Relaxed structures from a DFT study of Ga on Hf's site in HfZrO4 (P21)

They can include metastable forms and reference structures, such as a clean host or a free molecule. Learned potentials proposed many of the starting structures, and made any amorphous part.

A periodic cell (GaHf31O128Zr32, charge +1), relaxed in r2SCAN:
192
Lattice="10.1016 -10.1551 -0.0009 -10.1016 -10.1551 0.0009 -10.097 0 -10.5312" pbc="T T T"
Hf -13.977 -15.241 -10.37
Hf -8.935 -15.189 -10.354
Hf -13.98 -10.168 -10.365
Hf -3.885 -10.152 -10.366
Hf -8.926 -10.145 -10.364
Hf -13.969 -5.057 -10.354
Hf -8.93 -5.074 -10.363
Ga -19.286 -10.408 -10.301
O -17.69 -9.324 -10.295
O -7.869 -16.884 -9.755
O -2.875 -11.965 -9.835
O -12.947 -11.942 -9.834
O -7.902 -11.938 -9.832
O -12.941 -6.859 -9.818
O -7.896 -6.869 -9.836
O -2.842 -6.883 -9.84
O -7.938 -1.82 -9.803
O -5.249 -13.955 -9.335
O -10.315 -13.948 -9.318
O -15.281 -8.861 -9.324
O -10.301 -8.877 -9.348
O -5.246 -8.88 -9.343
O -0.114 -8.934 -9.35
O -10.297 -3.819 -9.33
O -5.244 -3.807 -9.338
O -10.303 -16.499 -9.125
O -5.219 -16.487 -9.114
O -0.228 -11.465 -9.104
O -15.324 -11.431 -9.136
O -10.281 -11.411 -9.125
O -5.24 -11.415 -9.122
O -10.28 -6.345 -9.13
O -5.228 -6.343 -9.128
O -7.706 -19.434 -8.802
O -13.001 -14.534 -8.609
O -7.95 -14.464 -8.598
O -2.886 -14.517 -8.61
O -12.981 -9.459 -8.605
O -7.941 -9.441 -8.61
O -2.88 -9.44 -8.615
O -7.938 -4.382 -8.605
Zr -8.957 -17.698 -8.08
Zr -13.943 -12.711 -8.068
Zr -8.921 -12.662 -8.054
Zr -3.869 -12.682 -8.061
Zr -13.93 -7.602 -8.057
Zr -8.916 -7.602 -8.068
Zr -3.86 -7.604 -8.078
Zr -8.894 -2.55 -8.052
Zr -11.293 -15.206 -7.719
Zr -6.26 -15.213 -7.735
Zr -16.199 -10.183 -7.688
Zr -11.274 -10.14 -7.727
Zr -6.233 -10.139 -7.734
Zr -1.18 -10.14 -7.737
Zr -11.275 -5.066 -7.733
Zr -6.225 -5.074 -7.732
O -7.231 -17.029 -7.173
O -12.239 -12.002 -7.191
O -7.215 -11.968 -7.173
O -2.165 -11.97 -7.181
O -12.238 -6.91 -7.185
O -7.204 -6.914 -7.184
O -2.159 -6.901 -7.179
O -7.187 -1.806 -7.183
O -4.878 -13.967 -6.68
O -9.923 -13.947 -6.658
O -9.91 -8.877 -6.681
O -4.861 -8.886 -6.688
O 0.204 -8.874 -6.705
O -9.921 -3.81 -6.663
O -4.867 -3.805 -6.666
O -14.93 -8.884 -6.645
O -9.907 -16.482 -6.471
O -4.859 -16.503 -6.47
O -14.923 -11.424 -6.463
O -4.852 -11.425 -6.468
O 0.205 -11.416 -6.472
O -9.893 -6.34 -6.46
O -4.855 -6.342 -6.454
O -9.895 -11.407 -6.434
O 2.817 -9.392 -6.097
O -7.262 -14.474 -5.966
O -2.205 -14.486 -5.971
O -12.287 -9.416 -5.96
O -2.179 -9.403 -5.962
O -7.259 -4.324 -5.968
O -2.208 -4.336 -5.958
O -7.245 -9.408 -5.935
Hf -6.222 -12.706 -5.452
Hf -6.229 -17.758 -5.447
Hf -11.271 -12.687 -5.424
Hf -1.163 -12.694 -5.443
Hf -11.259 -7.612 -5.431
Hf -6.223 -7.612 -5.435
Hf -1.178 -7.6 -5.435
Hf -6.219 -2.55 -5.428
Hf -8.93 -15.219 -5.089
Hf -3.875 -15.239 -5.105
Hf -3.844 -10.161 -5.131
Hf -13.954 -10.144 -5.071
Hf -8.918 -10.149 -5.08
Hf 1.176 -10.149 -5.113
Hf -8.927 -5.078 -5.087
Hf -3.877 -5.089 -5.08
O -2.849 -17.036 -4.572
O -2.827 -11.953 -4.562
O 2.213 -11.939 -4.571
O 2.205 -6.859 -4.564
O -2.836 -1.785 -4.553
O -7.848 -11.909 -4.514
O -7.881 -6.866 -4.541
O -2.858 -6.895 -4.54
O -5.239 -13.965 -4.075
O -0.19 -13.953 -4.062
O -10.265 -8.882 -4.093
O -5.224 -8.906 -4.107
O -0.199 -8.879 -4.085
O 4.839 -8.887 -4.08
O -5.254 -3.824 -4.062
O -0.193 -3.797 -4.061
O -5.234 -16.501 -3.868
O -0.187 -16.493 -3.858
O -5.187 -11.457 -3.894
O -0.169 -11.409 -3.869
O 4.876 -11.428 -3.867
O -0.181 -6.34 -3.868
O -10.261 -11.421 -3.841
O -5.232 -6.371 -3.828
O 2.172 -9.428 -3.39
O -2.896 -19.583 -3.343
O -7.938 -14.492 -3.347
O -2.89 -14.54 -3.344
O 2.158 -14.528 -3.332
O -2.929 -9.468 -3.324
O -2.894 -4.369 -3.343
O -7.925 -9.441 -3.224
Zr -3.866 -17.751 -2.797
Zr -8.921 -12.675 -2.772
Zr -3.829 -12.723 -2.788
Zr 1.183 -12.677 -2.8
Zr -8.935 -7.593 -2.77
Zr -3.888 -7.641 -2.771
Zr 1.184 -7.606 -2.804
Zr -3.871 -2.537 -2.793
Zr -6.179 -10.249 -2.614
Zr -6.236 -15.223 -2.476
Zr -1.18 -15.226 -2.454
Zr -11.289 -10.135 -2.473
Zr -1.185 -10.145 -2.483
Zr 3.867 -10.144 -2.478
Zr -6.248 -5.088 -2.452
Zr -1.187 -5.068 -2.475
O -2.167 -17.048 -1.911
O -2.148 -11.977 -1.923
O 2.886 -11.975 -1.925
O -7.237 -11.91 -1.867
O -2.176 -6.904 -1.928
O 2.881 -6.896 -1.926
O -2.161 -1.844 -1.921
O -7.233 -6.947 -1.828
O -10.005 -8.83 -1.488
O -4.889 -13.962 -1.41
O 0.176 -13.94 -1.398
O -5.142 -8.908 -1.388
O 0.156 -8.878 -1.42
O 5.223 -8.882 -1.415
O -4.88 -3.815 -1.406
O 0.167 -3.793 -1.406
O -4.867 -16.496 -1.202
O 0.192 -16.475 -1.178
O -9.944 -11.392 -1.175
O -4.854 -11.428 -1.218
O 0.188 -11.403 -1.201
O 5.239 -11.42 -1.202
O -4.846 -6.355 -1.169
O 0.186 -6.336 -1.204
O -2.22 -14.463 -0.708
O 2.842 -14.477 -0.701
O -2.275 -9.365 -0.736
O 2.831 -9.399 -0.723
O 7.887 -9.425 -0.698
O -2.207 -4.344 -0.705
O 2.829 -4.311 -0.714
Hf -1.154 -17.808 -0.177
Hf -6.257 -12.691 -0.155
Hf -1.17 -12.681 -0.168
Hf 3.87 -12.685 -0.169
Hf -1.18 -7.602 -0.176
Hf 3.871 -7.614 -0.176
Hf -1.211 -2.559 -0.164
Hf -6.209 -7.516 -0.06

A periodic cell (GaHf31O128Zr32, atomic moments summing to 0.8 μB), relaxed in r2SCAN:
192
Lattice="10.1016 -10.1551 -0.0009 -10.1016 -10.1551 0.0009 -10.097 0 -10.5312" pbc="T T T"
Hf -13.962 -15.243 -10.367
Hf -8.928 -15.205 -10.36
Hf -13.975 -10.152 -10.363
Hf -8.922 -10.143 -10.364
Hf -3.877 -10.146 -10.364
Hf -13.959 -5.055 -10.366
Hf -8.924 -5.069 -10.358
Ga -19.046 -10.343 -10.208
O -7.877 -16.968 -9.819
O -12.939 -11.936 -9.826
O -7.897 -11.945 -9.833
O -2.841 -11.941 -9.824
O -12.948 -6.865 -9.835
O -7.901 -6.876 -9.841
O -2.839 -6.878 -9.838
O -7.886 -1.847 -9.814
O -15.355 -8.88 -9.363
O -0.14 -8.928 -9.401
O -10.299 -13.951 -9.325
O -5.241 -13.954 -9.338
O -10.299 -8.876 -9.348
O -5.244 -8.878 -9.338
O -10.294 -3.809 -9.327
O -5.231 -3.811 -9.331
O -10.278 -16.51 -9.132
O -5.227 -16.492 -9.135
O -0.17 -11.455 -9.086
O -15.316 -11.426 -9.122
O -10.276 -11.412 -9.126
O -5.232 -11.418 -9.12
O -10.282 -6.341 -9.133
O -5.228 -6.343 -9.13
O -7.889 -19.62 -8.686
O -12.986 -14.527 -8.607
O -7.94 -14.496 -8.605
O -2.893 -14.522 -8.608
O -12.998 -9.44 -8.615
O -7.94 -9.445 -8.607
O -2.883 -9.437 -8.613
O -7.94 -4.39 -8.599
Zr -8.917 -17.784 -8.116
Zr -13.953 -12.692 -8.059
Zr -8.915 -12.672 -8.061
Zr -3.862 -12.681 -8.064
Zr -13.962 -7.601 -8.068
Zr -8.914 -7.6 -8.071
Zr -3.858 -7.601 -8.077
Zr -8.899 -2.549 -8.042
Zr -1.173 -10.147 -7.758
Zr -11.274 -15.224 -7.731
Zr -6.242 -15.221 -7.738
Zr -16.308 -10.16 -7.736
Zr -11.285 -10.139 -7.738
Zr -6.229 -10.137 -7.733
Zr -11.281 -5.062 -7.738
Zr -6.221 -5.072 -7.73
O -7.21 -17.07 -7.206
O -12.248 -11.985 -7.186
O -7.21 -11.974 -7.182
O -2.157 -11.979 -7.185
O -12.257 -6.904 -7.2
O -7.199 -6.913 -7.194
O -2.155 -6.9 -7.189
O -7.195 -1.825 -7.178
O -4.874 -13.958 -6.677
O -9.917 -13.95 -6.664
O -14.968 -8.88 -6.681
O -9.92 -8.879 -6.698
O -4.866 -8.879 -6.678
O 0.185 -8.883 -6.709
O -9.92 -3.809 -6.662
O -4.862 -3.803 -6.663
O -9.898 -16.493 -6.472
O -4.857 -16.493 -6.473
O -14.941 -11.42 -6.457
O -9.901 -11.408 -6.452
O -4.855 -11.418 -6.46
O 0.2 -11.421 -6.457
O -9.902 -6.339 -6.471
O -4.849 -6.337 -6.462
O -7.254 -14.488 -5.967
O -2.202 -14.486 -5.972
O -12.304 -9.406 -5.978
O -2.191 -9.407 -5.971
O 2.837 -9.405 -6.004
O -7.25 -4.327 -5.965
O -2.194 -4.331 -5.963
O -7.248 -9.406 -5.945
Hf -6.227 -17.762 -5.45
Hf -11.268 -12.685 -5.426
Hf -6.225 -12.695 -5.44
Hf -1.173 -12.687 -5.436
Hf -11.273 -7.608 -5.444
Hf -6.219 -7.606 -5.435
Hf -1.17 -7.605 -5.448
Hf -6.213 -2.534 -5.428
Hf -8.933 -15.22 -5.093
Hf -3.877 -15.227 -5.103
Hf -8.924 -10.151 -5.097
Hf -13.972 -10.142 -5.092
Hf -3.862 -10.144 -5.112
Hf 1.173 -10.147 -5.105
Hf -8.926 -5.069 -5.096
Hf -3.868 -5.076 -5.092
O -2.851 -17.024 -4.579
O -2.844 -11.943 -4.563
O 2.211 -11.939 -4.565
O -7.892 -6.862 -4.574
O -2.849 -6.881 -4.562
O 2.205 -6.862 -4.572
O -2.834 -1.785 -4.556
O -7.878 -11.931 -4.547
O -5.243 -13.951 -4.072
O -0.189 -13.945 -4.064
O -10.266 -8.873 -4.128
O -5.24 -8.885 -4.08
O -0.193 -8.871 -4.083
O 4.847 -8.878 -4.085
O -5.24 -3.804 -4.062
O -0.191 -3.786 -4.056
O -5.23 -16.492 -3.868
O -0.193 -16.482 -3.871
O -5.216 -11.42 -3.862
O -0.177 -11.409 -3.86
O 4.882 -11.418 -3.859
O -5.227 -6.344 -3.853
O -0.183 -6.33 -3.865
O -10.265 -11.407 -3.844
O -2.89 -19.579 -3.355
O -2.889 -14.514 -3.353
O 2.159 -9.438 -3.357
O -7.947 -14.508 -3.339
O 2.158 -14.523 -3.339
O -7.934 -9.442 -3.266
O -2.903 -9.445 -3.338
O -2.889 -4.363 -3.343
Zr -3.861 -17.751 -2.798
Zr -8.911 -12.652 -2.769
Zr -3.853 -12.694 -2.793
Zr 1.187 -12.672 -2.799
Zr -8.941 -7.577 -2.797
Zr -3.872 -7.613 -2.793
Zr 1.184 -7.597 -2.808
Zr -3.849 -2.521 -2.788
Zr -6.236 -15.219 -2.474
Zr -1.185 -15.21 -2.458
Zr -6.212 -10.194 -2.506
Zr -11.279 -10.125 -2.47
Zr -1.18 -10.134 -2.475
Zr 3.868 -10.141 -2.477
Zr -6.234 -5.064 -2.467
Zr -1.176 -5.042 -2.462
O -2.182 -17.013 -1.917
O -7.181 -12 -1.921
O -2.156 -11.969 -1.92
O 2.896 -11.979 -1.923
O -7.208 -6.923 -1.905
O -2.163 -6.891 -1.928
O 2.889 -6.905 -1.932
O -2.129 -1.836 -1.912
O -10.07 -8.754 -1.56
O -4.866 -13.962 -1.41
O 0.182 -13.931 -1.399
O -4.969 -8.885 -1.408
O 0.17 -8.865 -1.415
O 5.22 -8.877 -1.418
O -4.867 -3.801 -1.407
O 0.188 -3.76 -1.391
O -4.865 -16.494 -1.2
O 0.202 -16.453 -1.196
O -4.856 -11.417 -1.192
O 0.193 -11.398 -1.199
O 5.252 -11.416 -1.199
O -4.851 -6.335 -1.192
O 0.193 -6.318 -1.206
O -9.882 -11.315 -1.13
O -2.206 -14.46 -0.702
O 2.85 -14.482 -0.704
O -2.23 -9.384 -0.718
O 2.843 -9.408 -0.709
O 7.865 -9.402 -0.711
O -2.191 -4.321 -0.698
O 2.854 -4.346 -0.698
O -7.468 -9.403 -0.63
Hf -1.147 -17.798 -0.188
Hf -6.224 -12.709 -0.161
Hf -1.168 -12.677 -0.167
Hf 3.878 -12.684 -0.171
Hf -1.173 -7.596 -0.178
Hf 3.876 -7.611 -0.177
Hf -1.149 -2.495 -0.153
Hf -6.221 -7.555 -0.146

A periodic cell (GaHf31O128Zr32, charge -3), relaxed in r2SCAN:
192
Lattice="10.1016 -10.1551 -0.0009 -10.1016 -10.1551 0.0009 -10.097 0 -10.5312" pbc="T T T"
Hf -13.958 -15.247 -10.364
Hf -8.924 -15.216 -10.36
Ga -18.892 -10.154 -10.443
Hf -3.87 -10.173 -10.356
Hf -13.973 -10.136 -10.378
Hf -8.918 -10.144 -10.368
Hf -13.967 -5.064 -10.36
Hf -8.911 -5.076 -10.358
O -7.9 -6.912 -9.852
O -7.862 -16.989 -9.83
O -2.88 -11.99 -9.847
O -12.943 -11.947 -9.833
O -7.902 -11.947 -9.84
O -12.936 -6.868 -9.843
O -2.838 -6.889 -9.833
O -7.863 -2.083 -9.772
O -5.245 -13.959 -9.343
O -10.286 -13.921 -9.333
O -15.294 -8.855 -9.337
O -10.28 -8.878 -9.342
O -5.258 -8.884 -9.339
O -10.302 -3.845 -9.345
O -5.231 -3.818 -9.336
O -5.202 -16.481 -9.109
O -10.245 -16.426 -9.145
O -0.296 -11.522 -9.066
O -15.33 -11.414 -9.146
O -10.278 -11.404 -9.143
O -5.256 -11.428 -9.129
O -0.452 -8.718 -9.078
O -10.279 -6.361 -9.134
O -5.217 -6.356 -9.127
O -12.982 -14.523 -8.612
O -7.928 -14.49 -8.61
O -2.892 -14.532 -8.601
O -7.94 -9.459 -8.607
O -2.975 -9.53 -8.565
O -12.974 -9.438 -8.621
O -7.982 -4.493 -8.558
O -7.847 -19.48 -8.484
Zr -8.931 -17.792 -8.092
Zr -13.971 -12.678 -8.076
Zr -8.912 -12.668 -8.071
Zr -3.861 -12.677 -8.072
Zr -13.965 -7.6 -8.07
Zr -8.903 -7.601 -8.074
Zr -3.837 -7.632 -8.071
Zr -8.931 -2.526 -8.105
Zr -11.279 -10.137 -7.751
Zr -11.269 -15.22 -7.739
Zr -6.239 -15.227 -7.728
Zr -16.335 -10.134 -7.731
Zr -6.218 -10.137 -7.737
Zr -1.147 -10.141 -7.749
Zr -11.272 -5.065 -7.746
Zr -6.229 -5.081 -7.739
O -12.25 -11.983 -7.203
O -7.205 -11.973 -7.187
O -12.242 -6.912 -7.205
O -7.18 -6.935 -7.202
O -2.16 -6.884 -7.185
O -7.215 -1.807 -7.167
O -7.221 -17.014 -7.147
O -2.198 -12.011 -7.149
O -9.912 -13.95 -6.67
O -4.87 -13.955 -6.669
O -14.955 -8.869 -6.665
O -9.916 -8.879 -6.709
O -4.867 -8.873 -6.662
O -9.923 -3.808 -6.666
O -4.867 -3.801 -6.68
O 0.244 -8.882 -6.588
O -9.915 -16.484 -6.459
O -4.841 -16.491 -6.46
O -14.93 -11.426 -6.466
O -9.893 -11.413 -6.5
O -4.858 -11.408 -6.467
O 0.19 -11.412 -6.45
O -9.891 -6.342 -6.474
O -4.845 -6.34 -6.466
O -7.253 -14.471 -5.955
O -2.192 -14.51 -5.964
O -12.302 -9.415 -5.979
O -7.24 -9.403 -5.972
O -2.195 -9.388 -5.972
O -7.244 -4.335 -5.965
O -2.2 -4.318 -5.968
O 2.901 -9.429 -5.892
Hf -11.268 -7.61 -5.451
Hf -6.226 -2.524 -5.454
Hf -6.226 -17.765 -5.437
Hf -11.27 -12.676 -5.45
Hf -6.218 -12.678 -5.432
Hf -1.169 -12.687 -5.448
Hf -6.213 -7.606 -5.436
Hf -1.154 -7.614 -5.441
Hf -8.924 -15.223 -5.089
Hf -3.869 -15.227 -5.096
Hf -13.981 -10.14 -5.097
Hf -8.917 -10.149 -5.119
Hf -3.861 -10.148 -5.103
Hf 1.184 -10.144 -5.095
Hf -8.928 -5.064 -5.104
Hf -3.87 -5.065 -5.105
O -2.843 -17.032 -4.574
O 2.204 -11.964 -4.56
O -7.895 -11.944 -4.567
O -2.834 -11.941 -4.556
O -7.895 -6.86 -4.594
O -2.831 -6.858 -4.576
O 2.205 -6.868 -4.555
O -2.848 -1.791 -4.572
O -10.272 -8.882 -4.157
O -5.244 -13.955 -4.07
O -0.194 -13.952 -4.067
O -5.231 -8.872 -4.069
O 4.856 -8.87 -4.057
O -5.251 -3.802 -4.081
O -0.2 -3.792 -4.063
O -0.195 -8.871 -4.042
O -5.221 -16.495 -3.861
O -0.189 -16.492 -3.872
O -10.299 -11.409 -3.946
O -5.212 -11.423 -3.881
O -0.173 -11.414 -3.859
O 4.864 -11.41 -3.873
O -5.226 -6.333 -3.872
O -0.174 -6.333 -3.857
O -2.9 -19.588 -3.357
O -2.885 -14.515 -3.351
O -2.869 -9.437 -3.36
O -7.948 -14.536 -3.334
O 2.153 -14.525 -3.348
O -7.95 -9.45 -3.346
O 2.146 -9.45 -3.321
O -2.896 -4.375 -3.342
Zr -3.856 -17.757 -2.791
Zr -8.94 -12.65 -2.793
Zr -3.865 -12.675 -2.802
Zr 1.184 -12.68 -2.804
Zr -8.93 -7.605 -2.815
Zr -3.85 -7.587 -2.811
Zr 1.184 -7.601 -2.793
Zr -3.881 -2.526 -2.803
Zr -6.237 -15.225 -2.471
Zr -1.183 -15.223 -2.455
Zr -11.277 -10.169 -2.495
Zr -6.214 -10.12 -2.45
Zr -1.174 -10.138 -2.469
Zr 3.869 -10.137 -2.472
Zr -6.236 -5.064 -2.472
Zr -1.176 -5.056 -2.455
O -2.2 -16.996 -1.901
O -7.196 -11.993 -1.922
O -2.146 -11.982 -1.931
O 2.888 -11.983 -1.929
O -7.205 -6.884 -1.94
O -2.136 -6.913 -1.928
O 2.907 -6.927 -1.936
O -2.246 -1.824 -1.897
O -10.131 -8.743 -1.61
O -4.853 -13.969 -1.415
O 0.178 -13.942 -1.404
O -9.994 -11.493 -1.37
O -4.728 -8.861 -1.419
O 0.196 -8.879 -1.4
O 5.231 -8.879 -1.409
O -4.871 -3.795 -1.409
O 0.209 -3.834 -1.39
O -4.859 -16.499 -1.196
O 0.21 -16.468 -1.198
O -4.823 -11.414 -1.222
O 0.206 -11.411 -1.204
O 5.214 -11.411 -1.202
O 0.205 -6.352 -1.196
O -4.844 -6.319 -1.209
O -7.026 -9.364 -0.757
O -2.2 -14.467 -0.694
O 2.849 -14.473 -0.714
O -2.159 -9.435 -0.688
O 2.857 -9.418 -0.7
O 7.878 -9.426 -0.681
O 2.889 -4.398 -0.694
O -2.193 -4.341 -0.703
Hf -1.141 -17.82 -0.166
Hf -6.217 -12.71 -0.188
Hf -1.171 -12.674 -0.175
Hf 3.875 -12.689 -0.171
Hf -6.216 -7.612 -0.185
Hf -1.165 -7.615 -0.168
Hf 3.888 -7.617 -0.175
Hf -1.138 -2.499 -0.171

A periodic cell (GaHf31O128Zr32, charge -2, atomic moments summing to 0.8 μB), relaxed in r2SCAN:
192
Lattice="10.1016 -10.1551 -0.0009 -10.1016 -10.1551 0.0009 -10.097 0 -10.5312" pbc="T T T"
Hf -13.955 -15.248 -10.362
Hf -8.929 -15.21 -10.359
Ga -18.783 -10.31 -10.361
Hf -3.872 -10.161 -10.355
Hf -13.978 -10.14 -10.37
Hf -8.921 -10.139 -10.366
Hf -13.969 -5.07 -10.365
Hf -8.918 -5.065 -10.358
O -7.881 -17.005 -9.831
O -2.854 -11.965 -9.839
O -12.939 -11.936 -9.828
O -7.898 -11.942 -9.837
O -12.943 -6.869 -9.838
O -7.9 -6.885 -9.842
O -2.839 -6.882 -9.828
O -7.865 -1.899 -9.814
O -5.242 -13.96 -9.347
O -10.289 -13.922 -9.332
O -15.326 -8.87 -9.334
O -10.289 -8.869 -9.343
O -5.259 -8.88 -9.339
O -10.296 -3.812 -9.337
O -5.227 -3.811 -9.339
O -5.218 -16.492 -9.117
O -10.247 -16.435 -9.136
O -0.214 -11.456 -9.102
O -15.324 -11.416 -9.137
O -10.277 -11.4 -9.136
O -5.246 -11.427 -9.13
O -0.392 -8.755 -9.144
O -10.279 -6.341 -9.131
O -5.221 -6.349 -9.121
O -7.928 -19.586 -8.586
O -12.983 -14.518 -8.609
O -7.93 -14.492 -8.611
O -2.896 -14.532 -8.604
O -2.961 -9.505 -8.572
O -12.984 -9.434 -8.62
O -7.941 -9.446 -8.611
O -7.953 -4.407 -8.594
Zr -8.942 -17.801 -8.103
Zr -13.964 -12.678 -8.068
Zr -8.914 -12.666 -8.069
Zr -3.857 -12.679 -8.072
Zr -13.971 -7.6 -8.066
Zr -8.911 -7.597 -8.07
Zr -3.845 -7.622 -8.067
Zr -8.93 -2.515 -8.077
Zr -1.149 -10.129 -7.758
Zr -11.271 -15.217 -7.733
Zr -6.241 -15.232 -7.734
Zr -16.348 -10.137 -7.738
Zr -11.285 -10.134 -7.746
Zr -6.223 -10.136 -7.738
Zr -11.281 -5.059 -7.741
Zr -6.229 -5.069 -7.739
O -7.215 -17.053 -7.176
O -12.253 -11.977 -7.193
O -7.208 -11.97 -7.185
O -2.173 -12.008 -7.173
O -12.252 -6.904 -7.201
O -7.197 -6.91 -7.199
O -2.162 -6.882 -7.183
O -7.208 -1.82 -7.18
O -4.874 -13.956 -6.675
O -9.914 -13.947 -6.667
O -14.967 -8.872 -6.672
O -9.924 -8.874 -6.703
O -4.876 -8.872 -6.667
O -9.922 -3.801 -6.67
O -4.867 -3.8 -6.679
O 0.225 -8.882 -6.604
O -9.915 -16.486 -6.461
O -4.851 -16.492 -6.46
O -14.942 -11.419 -6.463
O -9.898 -11.41 -6.484
O -4.855 -11.409 -6.467
O 0.195 -11.412 -6.457
O -9.899 -6.336 -6.47
O -4.853 -6.335 -6.459
O -7.255 -14.48 -5.96
O -2.197 -14.498 -5.965
O -12.307 -9.407 -5.979
O -7.251 -9.395 -5.976
O -2.202 -9.385 -5.971
O -7.249 -4.329 -5.968
O -2.201 -4.316 -5.964
O 2.873 -9.42 -5.939
Hf -6.23 -17.766 -5.444
Hf -11.269 -12.675 -5.439
Hf -6.22 -12.682 -5.437
Hf -1.173 -12.684 -5.446
Hf -11.274 -7.606 -5.447
Hf -6.221 -7.603 -5.436
Hf -1.165 -7.608 -5.438
Hf -6.221 -2.527 -5.444
Hf -8.93 -15.222 -5.09
Hf -3.875 -15.226 -5.096
Hf -13.979 -10.14 -5.094
Hf -8.921 -10.145 -5.114
Hf -3.869 -10.141 -5.103
Hf 1.173 -10.137 -5.094
Hf -8.926 -5.065 -5.099
Hf -3.871 -5.067 -5.099
O -2.847 -17.025 -4.572
O 2.208 -11.951 -4.564
O -7.893 -11.94 -4.566
O -2.837 -11.934 -4.563
O -7.895 -6.853 -4.585
O -2.842 -6.861 -4.566
O 2.201 -6.868 -4.562
O -2.847 -1.788 -4.566
O -5.246 -13.953 -4.072
O -0.19 -13.945 -4.07
O -10.274 -8.874 -4.137
O -5.241 -8.871 -4.072
O 4.853 -8.875 -4.068
O -5.245 -3.799 -4.075
O -0.197 -3.786 -4.059
O -0.203 -8.867 -4.046
O -5.224 -16.492 -3.856
O -0.193 -16.487 -3.867
O -10.29 -11.405 -3.906
O -5.219 -11.418 -3.874
O -0.175 -11.407 -3.862
O 4.874 -11.413 -3.862
O -5.227 -6.335 -3.861
O -0.179 -6.328 -3.856
O -2.888 -19.582 -3.354
O -2.886 -14.506 -3.353
O -7.951 -14.531 -3.334
O 2.156 -14.52 -3.344
O -7.949 -9.445 -3.348
O -2.886 -9.436 -3.35
O 2.152 -9.438 -3.337
O -2.892 -4.365 -3.341
Zr -3.857 -17.757 -2.792
Zr -3.864 -12.674 -2.805
Zr 1.185 -12.674 -2.805
Zr -8.93 -12.648 -2.789
Zr -8.938 -7.602 -2.804
Zr -3.864 -7.596 -2.8
Zr 1.18 -7.593 -2.796
Zr -3.862 -2.523 -2.795
Zr -6.24 -15.221 -2.471
Zr -1.185 -15.214 -2.456
Zr -11.262 -10.143 -2.469
Zr -6.239 -10.138 -2.462
Zr -1.18 -10.132 -2.47
Zr 3.868 -10.138 -2.474
Zr -6.237 -5.069 -2.466
Zr -1.181 -5.047 -2.452
O -2.201 -16.993 -1.903
O -7.18 -12.006 -1.931
O -2.15 -11.974 -1.929
O 2.891 -11.978 -1.927
O -7.207 -6.908 -1.933
O -2.152 -6.9 -1.924
O 2.895 -6.912 -1.929
O -2.177 -1.826 -1.907
O -10.075 -8.759 -1.548
O -4.858 -13.966 -1.417
O 0.179 -13.935 -1.403
O -4.823 -8.876 -1.415
O 0.186 -8.869 -1.403
O 5.224 -8.877 -1.411
O -4.87 -3.801 -1.412
O 0.198 -3.8 -1.388
O -9.896 -11.414 -1.27
O -4.868 -16.495 -1.19
O 0.202 -16.459 -1.197
O -4.827 -11.421 -1.21
O 0.201 -11.402 -1.204
O 5.235 -11.416 -1.201
O -4.859 -6.338 -1.196
O 0.198 -6.334 -1.197
O -2.203 -14.459 -0.695
O 2.849 -14.478 -0.71
O -7.155 -9.439 -0.713
O -2.189 -9.411 -0.7
O 2.849 -9.41 -0.705
O 7.874 -9.412 -0.691
O 2.871 -4.36 -0.693
O -2.195 -4.331 -0.698
Hf -1.139 -17.808 -0.165
Hf -6.198 -12.704 -0.185
Hf -1.171 -12.669 -0.174
Hf 3.877 -12.689 -0.172
Hf -6.244 -7.632 -0.178
Hf -1.171 -7.604 -0.171
Hf 3.879 -7.611 -0.172
Hf -1.127 -2.481 -0.167

A periodic cell (GaHf15O64Zr16, charge +1), relaxed in r2SCAN:
96
Lattice="-0.0046 0 10.5321 10.0993 0 5.2652 -0.0023 10.1551 5.266" pbc="T T T"
O 0.067 1.286 1.154
Zr 1.075 2.714 2.513
O 2.861 3.259 3.331
O 0.177 1.312 3.798
O 5.243 1.266 3.897
O 0.191 6.422 3.911
O 0.181 3.875 4.067
O 2.762 0.755 4.34
O 7.925 0.735 4.589
O 2.853 5.878 4.58
Hf 3.865 2.538 5.082
Hf 1.162 0.023 5.434
Hf 6.236 0.03 5.461
Hf 1.188 5.12 5.473
O 2.196 3.302 5.937
O 7.236 3.261 5.967
O 2.277 8.222 6.081
O 4.839 1.277 6.468
O 4.889 6.336 6.465
O 4.857 3.81 6.679
O 2.168 9.59 6.658
O 2.192 0.767 7.102
O 7.246 0.753 7.179
O 2.143 5.789 7.217
O 7.209 5.791 7.19
Zr 1.187 2.585 7.712
Zr 6.278 7.603 7.742
Zr 6.224 2.571 7.751
Zr 1.128 7.662 7.791
Zr 3.843 0.029 8.076
Zr 3.863 5.114 8.074
Zr 8.903 5.169 8.112
Zr 3.961 10.036 8.11
O 2.869 3.307 8.616
O 7.931 3.292 8.617
O 7.989 8.322 8.615
O 2.937 8.241 8.664
O 0.097 1.349 9.013
O 5.198 1.284 9.154
O 0.184 6.374 9.164
O 5.242 6.365 9.151
O 5.236 3.825 9.338
O 5.263 8.908 9.311
O 0.18 3.839 9.355
O 0.191 8.921 9.351
O 2.746 0.843 9.768
O 7.885 0.76 9.828
O 2.859 5.796 9.885
O 7.898 5.844 9.856
Ga 1.078 0.225 10.403
Hf 3.831 2.567 10.355
Hf 8.892 2.556 10.358
Hf 3.875 7.602 10.403
Hf 8.964 7.682 10.414
Hf 6.214 0.036 10.704
Hf 1.156 5.106 10.713
Hf 6.221 5.086 10.709
O 7.225 3.265 11.245
O 7.216 8.364 11.223
O 2.167 3.264 11.286
O 2.212 8.389 11.264
O 9.894 1.281 11.677
O 4.728 1.247 11.776
O 4.85 6.344 11.76
O 9.909 6.353 11.763
O 4.85 3.811 11.941
O 9.903 3.82 11.938
O 4.861 8.905 11.933
O 9.795 8.818 11.983
O 7.151 0.729 12.467
O 2.128 5.792 12.49
O 7.206 5.785 12.465
Zr 6.198 2.563 13.013
Zr 6.256 7.64 12.981
Zr 1.192 7.667 13.041
Zr 8.882 0.021 13.3
Zr 3.85 5.091 13.326
Zr 8.911 5.098 13.346
Zr 8.933 10.152 13.298
O 7.905 3.27 13.905
O 7.936 8.332 13.902
O 2.91 8.358 13.924
O 5.253 6.349 14.398
O 5.199 3.815 14.608
O 5.292 8.91 14.576
O 0.243 8.995 14.657
O 7.903 5.831 15.121
Hf 8.922 2.543 15.621
Hf 4.018 7.594 15.578
Hf 8.916 7.636 15.652
Hf 6.237 5.048 15.972
O 7.271 8.403 16.527
O 9.904 6.392 17.033
O 9.847 3.86 17.211
O 4.893 8.845 17.173
O 9.939 8.918 17.222
